Relaxed surfaces of SrCu9Si4 (I4/mcm)

Miller indices refer to the conventional cell with roughly a = 8.1 Å, c = 11.5 Å. A slab's termination, or an adsorbate's site, needn't be the most stable one. Unless it was free, the lattice is the bulk crystal's, which may come from another functional.

A (001) slab with H added as an adsorbate (36 Cu, 1 H, 16 Si and 4 Sr atoms), relaxed in r2SCAN with the first 29 atoms held:
57
Lattice="8.0869 0 0 0 8.0869 0 0 0 26.9326" pbc="T T F"
Sr 0 0 6.61
Cu 3.114 0.889 7.361
Cu 7.198 3.114 7.361
Cu 0.889 4.973 7.361
Cu 4.973 7.198 7.361
Si 5.473 1.474 7.898
Si 1.474 2.614 7.898
Si 6.613 5.473 7.898
Si 2.614 6.613 7.898
Cu 3.541 2.401 9.329
Cu 5.686 3.541 9.329
Cu 2.401 4.546 9.329
Cu 4.546 5.686 9.329
Cu 4.043 0 9.419
Cu 1.639 0.508 9.374
Cu 7.579 1.639 9.374
Cu 0 4.043 9.419
Cu 0.508 6.448 9.374
Cu 6.448 7.579 9.374
Si 5.475 1.439 10.625
Si 1.439 2.612 10.625
Si 6.648 5.475 10.625
Si 2.612 6.648 10.625
Cu 3.032 1.006 11.463
Cu 7.081 3.032 11.463
Cu 1.006 5.055 11.463
Cu 5.055 7.081 11.463
Sr 0 0 12.227
Sr 4.043 4.043 12.206
Cu 7.062 5.055 12.949
Cu 5.018 0.987 13.004
Cu 1.025 3.019 12.959
Cu 3.05 7.098 13.001
Si 2.617 1.417 13.832
Si 6.645 2.598 13.795
Si 1.434 5.485 13.791
Si 5.468 6.666 13.807
Cu 8.078 4.038 14.981
Cu 6.446 0.515 15.104
Cu 0.511 1.644 15.106
Cu 4.548 2.408 15.08
Cu 2.406 3.54 15.054
Cu 5.676 4.551 15.05
Cu 3.524 5.699 15.106
Cu 7.595 6.449 15.052
Cu 4.027 8.07 15.126
Cu 1.664 7.578 15.2
Si 6.661 2.602 16.539
Si 1.416 5.509 16.487
Si 5.562 6.674 16.472
Si 2.573 1.445 16.56
Cu 4.965 0.973 17.101
Cu 0.928 3.174 17.065
Cu 7.166 4.955 17.051
Cu 3.177 7.135 17.263
Sr 3.996 4.195 17.929
H 3.257 6.503 18.685

A (001) slab with H added as an adsorbate (36 Cu, 1 H, 16 Si and 4 Sr atoms), relaxed in r2SCAN with the first 29 atoms held:
57
Lattice="8.0869 0 0 0 8.0869 0 0 0 26.9326" pbc="T T F"
Sr 0 0 6.61
Cu 3.114 0.889 7.361
Cu 7.198 3.114 7.361
Cu 0.889 4.973 7.361
Cu 4.973 7.198 7.361
Si 5.473 1.474 7.898
Si 1.474 2.614 7.898
Si 6.613 5.473 7.898
Si 2.614 6.613 7.898
Cu 3.541 2.401 9.329
Cu 5.686 3.541 9.329
Cu 2.401 4.546 9.329
Cu 4.546 5.686 9.329
Cu 4.043 0 9.419
Cu 1.639 0.508 9.374
Cu 7.579 1.639 9.374
Cu 0 4.043 9.419
Cu 0.508 6.448 9.374
Cu 6.448 7.579 9.374
Si 5.475 1.439 10.625
Si 1.439 2.612 10.625
Si 6.648 5.475 10.625
Si 2.612 6.648 10.625
Cu 3.032 1.006 11.463
Cu 7.081 3.032 11.463
Cu 1.006 5.055 11.463
Cu 5.055 7.081 11.463
Sr 0 0 12.227
Sr 4.043 4.043 12.206
Cu 5.056 1.01 12.975
Cu 1.01 3.031 12.975
Cu 7.077 5.056 12.975
Cu 3.031 7.077 12.975
Si 2.637 1.446 13.801
Si 6.641 2.637 13.801
Si 1.446 5.45 13.801
Si 5.45 6.641 13.801
Cu 4.043 0 15.027
Cu 0 4.043 15.027
H 0 0 15.053
Cu 6.42 0.516 15.111
Cu 0.516 1.667 15.111
Cu 4.558 2.404 15.072
Cu 2.404 3.529 15.072
Cu 5.683 4.558 15.072
Cu 3.529 5.683 15.072
Cu 7.571 6.42 15.111
Cu 1.667 7.571 15.111
Si 2.598 1.442 16.558
Si 6.645 2.598 16.558
Si 1.442 5.489 16.558
Si 5.489 6.645 16.558
Cu 4.945 0.928 17.091
Cu 0.928 3.142 17.091
Cu 7.159 4.945 17.091
Cu 3.142 7.159 17.091
Sr 4.043 4.043 17.842

A (114) slab (72 Cu, 32 Si and 8 Sr atoms), relaxed in r2SCAN with the first 56 atoms held:
112
Lattice="11.4366 0 0 5.7183 12.8081 0 0 0 25.5063" pbc="T T F"
Si 14.296 10.504 6.598
Cu 2.859 0.141 6.703
Cu 8.577 0.077 6.68
Cu 8.577 4.633 6.927
Cu 14.296 8.055 6.971
Si 8.577 2.349 7.073
Si 8.577 9 7.23
Cu 7.312 6.821 7.474
Cu 9.843 6.821 7.474
Cu 12.224 11.721 7.463
Cu 16.367 11.721 7.463
Cu 7.302 11.033 7.672
Cu 9.853 11.033 7.672
Si 0.914 0.545 7.906
Si 4.804 0.545 7.906
Sr 5.648 3.879 7.92
Sr 11.506 3.879 7.92
Cu 2.859 2.141 8.043
Si 4.924 7.132 8.012
Si 12.231 7.132 8.012
Cu 2.859 5.68 8.092
Cu 12.936 9.58 8.412
Cu 15.655 9.58 8.412
Cu 7.114 1.061 8.544
Cu 10.041 1.061 8.544
Cu 6.526 8.924 8.702
Cu 10.629 8.924 8.702
Si 14.296 11.651 8.831
Si 8.577 5.359 9.087
Cu 8.577 12.519 9.319
Cu 8.577 2.94 9.383
Cu 8.577 7.776 9.371
Cu 14.296 7.756 9.362
Si 8.577 10.141 9.597
Si 2.859 3.834 9.789
Cu 6.517 6.563 9.907
Cu 10.638 6.563 9.907
Cu 1.453 1.692 10.007
Cu 4.265 1.692 10.007
Cu 4.183 5.905 10.238
Cu 12.971 5.905 10.238
Si 4.87 8.346 10.502
Si 12.285 8.346 10.502
Cu 8.577 0.437 10.64
Cu 14.296 9.948 10.556
Sr 5.718 11.596 10.598
Sr 11.437 11.596 10.598
Si 6.567 2.038 10.694
Si 10.588 2.038 10.694
Cu 7.253 4.479 10.958
Cu 9.902 4.479 10.958
Cu 7.172 8.692 11.189
Cu 9.983 8.692 11.189
Cu 4.919 3.822 11.289
Cu 12.236 3.822 11.289
Si 8.577 6.551 11.407
Si 2.859 0.259 11.665
Cu 2.859 2.635 11.931
Cu 8.577 2.662 11.863
Cu 14.296 7.428 11.857
Cu 8.577 10.631 11.977
Si 2.859 5.023 12.128
Si 14.296 11.553 12.388
Cu 0.804 1.473 12.521
Cu 4.914 1.473 12.521
Cu 4.31 9.373 12.579
Cu 12.845 9.373 12.579
Cu 7.259 0.822 12.796
Cu 9.896 0.822 12.796
Si 6.582 3.231 13.116
Si 10.573 3.231 13.116
Sr 5.728 6.493 13.149
Sr 11.427 6.493 13.149
Cu 8.577 4.908 13.163
Cu 8.577 8.122 13.231
Si 6.589 9.798 13.323
Si 10.566 9.798 13.323
Cu 7.257 12.171 13.524
Cu 9.898 12.171 13.524
Cu 4.311 3.636 13.75
Cu 12.844 3.636 13.75
Cu 12.243 11.555 13.801
Cu 16.348 11.555 13.801
Si 2.859 1.488 14.129
Si 14.296 7.975 14.173
Cu 8.577 2.361 14.359
Cu 14.296 10.305 14.376
Cu 2.859 5.564 14.468
Cu 8.577 10.31 14.628
Si 14.296 12.798 14.824
Cu 7.197 4.304 15.148
Cu 9.958 4.304 15.148
Cu 4.948 9.147 15.073
Cu 12.207 9.147 15.073
Si 8.577 6.44 15.217
Cu 7.245 8.463 15.365
Cu 9.91 8.463 15.365
Cu 2.859 3.341 15.734
Si 6.496 11.025 15.671
Si 10.659 11.025 15.671
Cu 8.577 12.456 15.662
Sr 5.726 1.437 15.787
Sr 11.429 1.437 15.787
Si 4.817 4.708 15.863
Si 12.338 4.708 15.863
Cu 4.119 7.027 16.051
Cu 13.036 7.027 16.051
Cu 6.433 6.341 16.177
Cu 10.722 6.341 16.177
Cu 13.007 11.236 16.207
Cu 15.585 11.236 16.207
Si 14.296 9.079 16.531

A (114) slab (72 Cu, 32 Si and 8 Sr atoms), relaxed in r2SCAN with the first 56 atoms held:
112
Lattice="11.4366 0 0 5.7183 12.8081 0 0 0 25.5063" pbc="T T F"
Si 14.296 9.066 6.478
Cu 6.439 6.328 6.834
Cu 10.716 6.328 6.834
Cu 12.997 11.226 6.803
Cu 15.595 11.226 6.803
Cu 4.122 7.017 6.952
Cu 13.033 7.017 6.952
Si 4.82 4.686 7.141
Si 12.335 4.686 7.141
Sr 5.718 1.421 7.241
Sr 11.437 1.421 7.241
Cu 2.859 3.312 7.277
Si 6.503 10.998 7.368
Si 10.651 10.998 7.368
Cu 8.577 12.437 7.379
Cu 7.246 8.455 7.655
Cu 9.909 8.455 7.655
Si 8.577 6.427 7.818
Cu 7.192 4.293 7.879
Cu 9.963 4.293 7.879
Cu 4.946 9.134 7.945
Cu 12.209 9.134 7.945
Si 14.296 12.79 8.181
Cu 8.577 10.296 8.429
Cu 2.859 5.542 8.504
Cu 8.577 2.349 8.647
Cu 14.296 10.311 8.615
Si 14.296 7.965 8.838
Si 2.859 1.473 8.914
Cu 12.236 11.535 9.214
Cu 16.355 11.535 9.214
Cu 4.301 3.617 9.265
Cu 12.854 3.617 9.265
Cu 7.255 12.156 9.515
Cu 9.9 12.156 9.515
Si 6.567 9.74 9.738
Si 10.588 9.74 9.738
Sr 5.718 6.49 9.834
Sr 11.437 6.49 9.834
Cu 8.577 8.139 9.792
Si 6.567 3.24 9.93
Si 10.588 3.24 9.93
Cu 8.577 4.842 9.876
Cu 7.253 0.799 10.194
Cu 9.902 0.799 10.194
Cu 4.265 9.394 10.425
Cu 12.89 9.394 10.425
Cu 0.799 1.457 10.525
Cu 4.919 1.457 10.525
Si 14.296 11.536 10.643
Si 2.859 5.035 10.835
Cu 2.859 2.639 11.121
Cu 8.577 2.639 11.121
Cu 8.577 10.649 11.058
Cu 14.296 7.437 11.184
Si 2.859 0.243 11.407
Si 8.577 6.556 11.541
Cu 4.902 3.785 11.787
Cu 12.253 3.785 11.787
Cu 7.144 8.694 11.788
Cu 10.011 8.694 11.788
Cu 7.239 4.465 12.026
Cu 9.916 4.465 12.026
Si 6.581 2.032 12.332
Si 10.574 2.032 12.332
Cu 8.577 0.444 12.432
Sr 5.715 11.585 12.42
Sr 11.44 11.585 12.42
Cu 14.296 9.943 12.456
Si 4.879 8.323 12.557
Si 12.276 8.323 12.557
Cu 4.193 5.894 12.764
Cu 12.962 5.894 12.764
Cu 1.406 1.615 13.008
Cu 4.312 1.615 13.008
Cu 6.51 6.538 13.078
Cu 10.645 6.538 13.078
Si 2.859 3.829 13.359
Si 8.577 10.097 13.392
Cu 8.577 2.93 13.628
Cu 8.577 7.748 13.592
Cu 14.296 7.743 13.651
Cu 8.577 12.477 13.683
Si 8.577 5.348 13.889
Si 14.296 11.627 14.194
Cu 6.535 8.897 14.301
Cu 10.62 8.897 14.301
Cu 7.099 1.053 14.488
Cu 10.056 1.053 14.488
Cu 12.931 9.566 14.612
Cu 15.661 9.566 14.612
Cu 2.859 5.692 14.937
Cu 2.859 2.069 14.963
Si 4.931 7.12 15.008
Si 12.224 7.12 15.008
Si 0.917 0.503 15.122
Si 4.801 0.503 15.122
Sr 5.652 3.861 15.107
Sr 11.503 3.861 15.107
Cu 7.302 10.994 15.336
Cu 9.853 10.994 15.336
Cu 7.316 6.797 15.514
Cu 9.839 6.797 15.514
Cu 12.226 11.702 15.567
Cu 16.366 11.702 15.567
Si 8.577 8.962 15.764
Si 8.577 2.337 15.94
Cu 14.296 8.047 16.047
Cu 8.577 4.62 16.055
Cu 2.859 0.083 16.321
Cu 8.577 0.064 16.337
Si 14.296 10.487 16.428

A (114) slab with H added as an adsorbate (72 Cu, 1 H, 32 Si and 8 Sr atoms), relaxed in r2SCAN with the first 56 atoms held:
113
Lattice="11.4366 0 0 5.7183 12.8081 0 0 0 25.5063" pbc="T T F"
Si 14.296 10.504 6.598
Cu 2.859 0.141 6.703
Cu 8.577 0.077 6.68
Cu 8.577 4.633 6.927
Cu 14.296 8.055 6.971
Si 8.577 2.349 7.073
Si 8.577 9 7.23
Cu 7.312 6.821 7.474
Cu 9.843 6.821 7.474
Cu 12.224 11.721 7.463
Cu 16.367 11.721 7.463
Cu 7.302 11.033 7.672
Cu 9.853 11.033 7.672
Si 0.914 0.545 7.906
Si 4.804 0.545 7.906
Sr 5.648 3.879 7.92
Sr 11.506 3.879 7.92
Cu 2.859 2.141 8.043
Si 4.924 7.132 8.012
Si 12.231 7.132 8.012
Cu 2.859 5.68 8.092
Cu 12.936 9.58 8.412
Cu 15.655 9.58 8.412
Cu 7.114 1.061 8.544
Cu 10.041 1.061 8.544
Cu 6.526 8.924 8.702
Cu 10.629 8.924 8.702
Si 14.296 11.651 8.831
Si 8.577 5.359 9.087
Cu 8.577 12.519 9.319
Cu 8.577 2.94 9.383
Cu 8.577 7.776 9.371
Cu 14.296 7.756 9.362
Si 8.577 10.141 9.597
Si 2.859 3.834 9.789
Cu 6.517 6.563 9.907
Cu 10.638 6.563 9.907
Cu 1.453 1.692 10.007
Cu 4.265 1.692 10.007
Cu 4.183 5.905 10.238
Cu 12.971 5.905 10.238
Si 4.87 8.346 10.502
Si 12.285 8.346 10.502
Cu 8.577 0.437 10.64
Cu 14.296 9.948 10.556
Sr 5.718 11.596 10.598
Sr 11.437 11.596 10.598
Si 6.567 2.038 10.694
Si 10.588 2.038 10.694
Cu 7.253 4.479 10.958
Cu 9.902 4.479 10.958
Cu 7.172 8.692 11.189
Cu 9.983 8.692 11.189
Cu 4.919 3.822 11.289
Cu 12.236 3.822 11.289
Si 8.577 6.551 11.407
Si 2.859 0.253 11.665
Cu 2.859 2.629 11.92
Cu 8.577 2.672 11.898
Cu 14.296 7.422 11.854
Cu 8.577 10.626 11.978
Si 2.859 5.021 12.125
Si 14.296 11.55 12.39
Cu 0.803 1.468 12.515
Cu 4.915 1.468 12.515
Cu 4.31 9.364 12.575
Cu 12.845 9.363 12.575
Cu 7.26 0.829 12.815
Cu 9.895 0.829 12.814
Si 6.563 3.252 13.107
Si 10.592 3.252 13.107
Cu 8.578 4.934 13.156
Sr 5.733 6.477 13.155
Sr 11.423 6.478 13.155
Cu 8.578 8.115 13.231
Si 6.586 9.793 13.317
Si 10.569 9.792 13.317
Cu 7.255 12.168 13.524
Cu 9.901 12.168 13.524
Cu 4.297 3.618 13.747
Cu 12.858 3.619 13.747
Cu 12.244 11.54 13.798
Cu 16.348 11.54 13.798
Si 2.86 1.477 14.123
Si 14.296 7.959 14.167
Cu 8.578 2.324 14.398
Cu 14.296 10.283 14.372
Cu 2.86 5.545 14.469
Cu 8.577 10.309 14.619
Si 14.296 12.743 14.813
Cu 4.946 9.132 15.069
Cu 12.209 9.13 15.07
Cu 7.223 4.278 15.198
Cu 9.935 4.279 15.197
Si 8.578 6.451 15.193
Cu 7.243 8.465 15.359
Cu 9.912 8.466 15.359
Cu 2.86 3.326 15.739
Si 6.494 11.013 15.675
Si 10.661 11.012 15.675
Cu 8.578 12.449 15.663
Sr 5.726 1.41 15.784
Sr 11.429 1.41 15.784
H 8.576 3.213 15.787
Si 4.832 4.684 15.859
Si 12.325 4.684 15.86
Cu 4.121 7.008 16.045
Cu 13.037 7.008 16.047
Cu 6.438 6.337 16.169
Cu 10.72 6.339 16.169
Cu 13.007 11.213 16.213
Cu 15.585 11.213 16.213
Si 14.297 9.056 16.531

A (114) slab with H added as an adsorbate (72 Cu, 1 H, 32 Si and 8 Sr atoms), relaxed in r2SCAN with the first 56 atoms held:
113
Lattice="11.4366 0 0 5.7183 12.8081 0 0 0 25.5063" pbc="T T F"
Si 14.296 9.066 6.478
Cu 6.439 6.328 6.834
Cu 10.716 6.328 6.834
Cu 12.997 11.226 6.803
Cu 15.595 11.226 6.803
Cu 4.122 7.017 6.952
Cu 13.033 7.017 6.952
Si 4.82 4.686 7.141
Si 12.335 4.686 7.141
Sr 5.718 1.421 7.241
Sr 11.437 1.421 7.241
Cu 2.859 3.312 7.277
Si 6.503 10.998 7.368
Si 10.651 10.998 7.368
Cu 8.577 12.437 7.379
Cu 7.246 8.455 7.655
Cu 9.909 8.455 7.655
Si 8.577 6.427 7.818
Cu 7.192 4.293 7.879
Cu 9.963 4.293 7.879
Cu 4.946 9.134 7.945
Cu 12.209 9.134 7.945
Si 14.296 12.79 8.181
Cu 8.577 10.296 8.429
Cu 2.859 5.542 8.504
Cu 8.577 2.349 8.647
Cu 14.296 10.311 8.615
Si 14.296 7.965 8.838
Si 2.859 1.473 8.914
Cu 12.236 11.535 9.214
Cu 16.355 11.535 9.214
Cu 4.301 3.617 9.265
Cu 12.854 3.617 9.265
Cu 7.255 12.156 9.515
Cu 9.9 12.156 9.515
Si 6.567 9.74 9.738
Si 10.588 9.74 9.738
Sr 5.718 6.49 9.834
Sr 11.437 6.49 9.834
Cu 8.577 8.139 9.792
Si 6.567 3.24 9.93
Si 10.588 3.24 9.93
Cu 8.577 4.842 9.876
Cu 7.253 0.799 10.194
Cu 9.902 0.799 10.194
Cu 4.265 9.394 10.425
Cu 12.89 9.394 10.425
Cu 0.799 1.457 10.525
Cu 4.919 1.457 10.525
Si 14.296 11.536 10.643
Si 2.859 5.035 10.835
Cu 2.859 2.639 11.121
Cu 8.577 2.639 11.121
Cu 8.577 10.649 11.058
Cu 14.296 7.437 11.184
Si 2.859 0.243 11.407
Si 8.573 6.551 11.555
Cu 4.897 3.782 11.787
Cu 12.252 3.787 11.789
Cu 7.171 8.687 11.798
Cu 10.002 8.684 11.806
Cu 7.231 4.46 12.014
Cu 9.911 4.468 12.027
Si 6.581 2.031 12.332
Si 10.578 2.039 12.338
Cu 8.58 0.446 12.425
Sr 5.718 11.59 12.418
Sr 11.433 11.575 12.419
Si 4.887 8.334 12.547
Cu 14.295 9.951 12.451
Si 12.273 8.322 12.558
Cu 4.185 5.893 12.762
Cu 12.96 5.897 12.758
Cu 1.409 1.62 13.009
Cu 4.311 1.615 13.009
Cu 6.498 6.549 13.041
Cu 10.641 6.522 13.117
Si 2.862 3.83 13.365
Si 8.58 10.083 13.399
Cu 8.583 2.932 13.624
Cu 8.595 7.716 13.644
Cu 14.306 7.756 13.636
Cu 8.573 12.47 13.68
Si 8.513 5.328 13.88
Si 14.288 11.636 14.186
Cu 6.536 8.906 14.285
Cu 10.621 8.864 14.345
Cu 7.094 1.049 14.474
Cu 10.045 1.072 14.499
Cu 12.934 9.577 14.601
Cu 15.665 9.58 14.609
Cu 2.856 5.704 14.932
Cu 2.861 2.065 14.964
Si 4.915 7.128 14.99
Si 12.254 7.138 14.978
Si 0.91 0.51 15.12
Si 4.799 0.5 15.12
Sr 5.665 3.868 15.101
Sr 11.517 3.878 15.138
Cu 7.29 10.997 15.332
Cu 9.848 10.989 15.335
Cu 7.264 6.799 15.483
Cu 9.865 6.771 15.603
Cu 12.219 11.702 15.567
Cu 16.356 11.718 15.567
Si 8.57 8.966 15.772
Si 8.525 2.36 15.934
Cu 14.301 8.059 16.041
Cu 8.69 4.623 16.101
Cu 2.854 0.079 16.315
Cu 8.563 0.08 16.331
Si 14.292 10.501 16.419
H 10.014 5.498 16.636

A (114) slab with H added as an adsorbate (72 Cu, 1 H, 32 Si and 8 Sr atoms), relaxed in r2SCAN with the first 56 atoms held:
113
Lattice="11.4366 0 0 5.7183 12.8081 0 0 0 25.5063" pbc="T T F"
Si 14.296 10.504 6.598
Cu 2.859 0.141 6.703
Cu 8.577 0.077 6.68
Cu 8.577 4.633 6.927
Cu 14.296 8.055 6.971
Si 8.577 2.349 7.073
Si 8.577 9 7.23
Cu 7.312 6.821 7.474
Cu 9.843 6.821 7.474
Cu 12.224 11.721 7.463
Cu 16.367 11.721 7.463
Cu 7.302 11.033 7.672
Cu 9.853 11.033 7.672
Si 0.914 0.545 7.906
Si 4.804 0.545 7.906
Sr 5.648 3.879 7.92
Sr 11.506 3.879 7.92
Cu 2.859 2.141 8.043
Si 4.924 7.132 8.012
Si 12.231 7.132 8.012
Cu 2.859 5.68 8.092
Cu 12.936 9.58 8.412
Cu 15.655 9.58 8.412
Cu 7.114 1.061 8.544
Cu 10.041 1.061 8.544
Cu 6.526 8.924 8.702
Cu 10.629 8.924 8.702
Si 14.296 11.651 8.831
Si 8.577 5.359 9.087
Cu 8.577 12.519 9.319
Cu 8.577 2.94 9.383
Cu 8.577 7.776 9.371
Cu 14.296 7.756 9.362
Si 8.577 10.141 9.597
Si 2.859 3.834 9.789
Cu 6.517 6.563 9.907
Cu 10.638 6.563 9.907
Cu 1.453 1.692 10.007
Cu 4.265 1.692 10.007
Cu 4.183 5.905 10.238
Cu 12.971 5.905 10.238
Si 4.87 8.346 10.502
Si 12.285 8.346 10.502
Cu 8.577 0.437 10.64
Cu 14.296 9.948 10.556
Sr 5.718 11.596 10.598
Sr 11.437 11.596 10.598
Si 6.567 2.038 10.694
Si 10.588 2.038 10.694
Cu 7.253 4.479 10.958
Cu 9.902 4.479 10.958
Cu 7.172 8.692 11.189
Cu 9.983 8.692 11.189
Cu 4.919 3.822 11.289
Cu 12.236 3.822 11.289
Si 8.577 6.551 11.407
Si 2.851 0.26 11.664
Cu 2.86 2.639 11.927
Cu 8.577 2.663 11.861
Cu 14.297 7.43 11.861
Cu 8.576 10.625 11.984
Si 2.861 5.028 12.133
Si 14.291 11.556 12.388
Cu 0.803 1.476 12.517
Cu 4.912 1.467 12.519
Cu 4.31 9.371 12.586
Cu 12.846 9.378 12.577
Cu 7.26 0.827 12.795
Cu 9.896 0.824 12.796
Si 6.578 3.231 13.116
Si 10.581 3.227 13.106
Sr 5.731 6.483 13.133
Sr 11.431 6.494 13.146
Cu 8.589 4.9 13.157
Cu 8.557 8.12 13.243
Si 6.586 9.802 13.322
Si 10.567 9.796 13.327
Cu 7.251 12.176 13.518
Cu 9.885 12.163 13.523
Cu 4.309 3.627 13.744
Cu 12.854 3.645 13.751
Cu 12.236 11.56 13.795
Cu 16.338 11.559 13.802
Si 2.857 1.484 14.116
Si 14.305 7.979 14.182
Cu 8.578 2.371 14.359
Cu 14.289 10.307 14.379
Cu 2.887 5.569 14.479
Cu 8.556 10.305 14.645
Si 8.565 0.003 14.826
Cu 7.199 4.312 15.143
Cu 9.99 4.304 15.138
Cu 12.199 9.134 15.077
Cu 4.948 9.187 15.083
Si 8.607 6.416 15.198
Cu 7.251 8.454 15.394
Cu 9.895 8.458 15.361
Cu 2.867 3.32 15.736
Si 10.649 11.02 15.664
Si 6.487 11.086 15.662
Cu 8.575 12.465 15.656
Sr 5.717 1.428 15.787
Sr 11.423 1.459 15.789
Si 4.808 4.682 15.865
Si 12.367 4.71 15.871
Cu 4.135 7.039 16.064
Cu 13.074 7.022 16.069
Cu 6.457 6.294 16.187
Cu 10.754 6.346 16.161
H 5.797 7.856 16.198
Cu 12.988 11.243 16.199
Cu 15.568 11.259 16.208
Si 14.258 9.101 16.541

A (114) slab with H added as an adsorbate (72 Cu, 1 H, 32 Si and 8 Sr atoms), relaxed in r2SCAN with the first 56 atoms held:
113
Lattice="11.4366 0 0 5.7183 12.8081 0 0 0 25.5063" pbc="T T F"
Si 14.296 10.504 6.598
Cu 2.859 0.141 6.703
Cu 8.577 0.077 6.68
Cu 8.577 4.633 6.927
Cu 14.296 8.055 6.971
Si 8.577 2.349 7.073
Si 8.577 9 7.23
Cu 7.312 6.821 7.474
Cu 9.843 6.821 7.474
Cu 12.224 11.721 7.463
Cu 16.367 11.721 7.463
Cu 7.302 11.033 7.672
Cu 9.853 11.033 7.672
Si 0.914 0.545 7.906
Si 4.804 0.545 7.906
Sr 5.648 3.879 7.92
Sr 11.506 3.879 7.92
Cu 2.859 2.141 8.043
Si 4.924 7.132 8.012
Si 12.231 7.132 8.012
Cu 2.859 5.68 8.092
Cu 12.936 9.58 8.412
Cu 15.655 9.58 8.412
Cu 7.114 1.061 8.544
Cu 10.041 1.061 8.544
Cu 6.526 8.924 8.702
Cu 10.629 8.924 8.702
Si 14.296 11.651 8.831
Si 8.577 5.359 9.087
Cu 8.577 12.519 9.319
Cu 8.577 2.94 9.383
Cu 8.577 7.776 9.371
Cu 14.296 7.756 9.362
Si 8.577 10.141 9.597
Si 2.859 3.834 9.789
Cu 6.517 6.563 9.907
Cu 10.638 6.563 9.907
Cu 1.453 1.692 10.007
Cu 4.265 1.692 10.007
Cu 4.183 5.905 10.238
Cu 12.971 5.905 10.238
Si 4.87 8.346 10.502
Si 12.285 8.346 10.502
Cu 8.577 0.437 10.64
Cu 14.296 9.948 10.556
Sr 5.718 11.596 10.598
Sr 11.437 11.596 10.598
Si 6.567 2.038 10.694
Si 10.588 2.038 10.694
Cu 7.253 4.479 10.958
Cu 9.902 4.479 10.958
Cu 7.172 8.692 11.189
Cu 9.983 8.692 11.189
Cu 4.919 3.822 11.289
Cu 12.236 3.822 11.289
Si 8.577 6.551 11.407
Si 2.859 0.253 11.649
Cu 2.859 2.641 11.89
Cu 8.577 2.664 11.872
Cu 14.296 7.423 11.856
Cu 8.577 10.638 11.998
Si 2.859 5.023 12.131
Si 14.296 11.553 12.39
Cu 0.797 1.463 12.499
Cu 4.921 1.463 12.499
Cu 4.311 9.372 12.573
Cu 12.844 9.371 12.573
Cu 7.262 0.822 12.809
Cu 9.893 0.823 12.809
Si 6.575 3.218 13.133
Si 10.58 3.218 13.133
Sr 5.735 6.49 13.146
Sr 11.421 6.489 13.146
Cu 8.578 4.899 13.164
Cu 8.578 8.153 13.233
Si 6.595 9.804 13.322
Si 10.56 9.803 13.321
Cu 7.276 12.193 13.582
Cu 9.88 12.192 13.581
Cu 4.296 3.608 13.756
Cu 12.858 3.608 13.756
Cu 12.235 11.552 13.795
Cu 16.357 11.553 13.795
Si 2.859 1.472 14.006
Si 14.296 7.972 14.165
Cu 8.577 2.353 14.377
Cu 14.296 10.306 14.369
Cu 2.86 5.554 14.465
Cu 8.578 10.372 14.688
Si 14.296 12.803 14.838
Cu 4.944 9.133 15.063
Cu 12.211 9.132 15.062
Cu 7.204 4.295 15.16
Cu 9.951 4.294 15.16
Si 8.577 6.45 15.196
Cu 7.253 8.481 15.365
Cu 9.902 8.48 15.365
Cu 2.859 3.335 15.74
Si 6.488 10.998 15.667
Si 10.667 10.996 15.666
Sr 5.636 1.403 15.841
Sr 11.517 1.405 15.84
Cu 8.579 12.534 15.798
Si 4.831 4.698 15.853
Si 12.323 4.698 15.853
Cu 4.118 7.014 16.041
Cu 13.038 7.013 16.041
Cu 6.438 6.349 16.159
Cu 10.717 6.349 16.159
Cu 13.008 11.225 16.203
Cu 15.583 11.226 16.203
Si 14.296 9.065 16.518
H 2.873 0.9 16.841
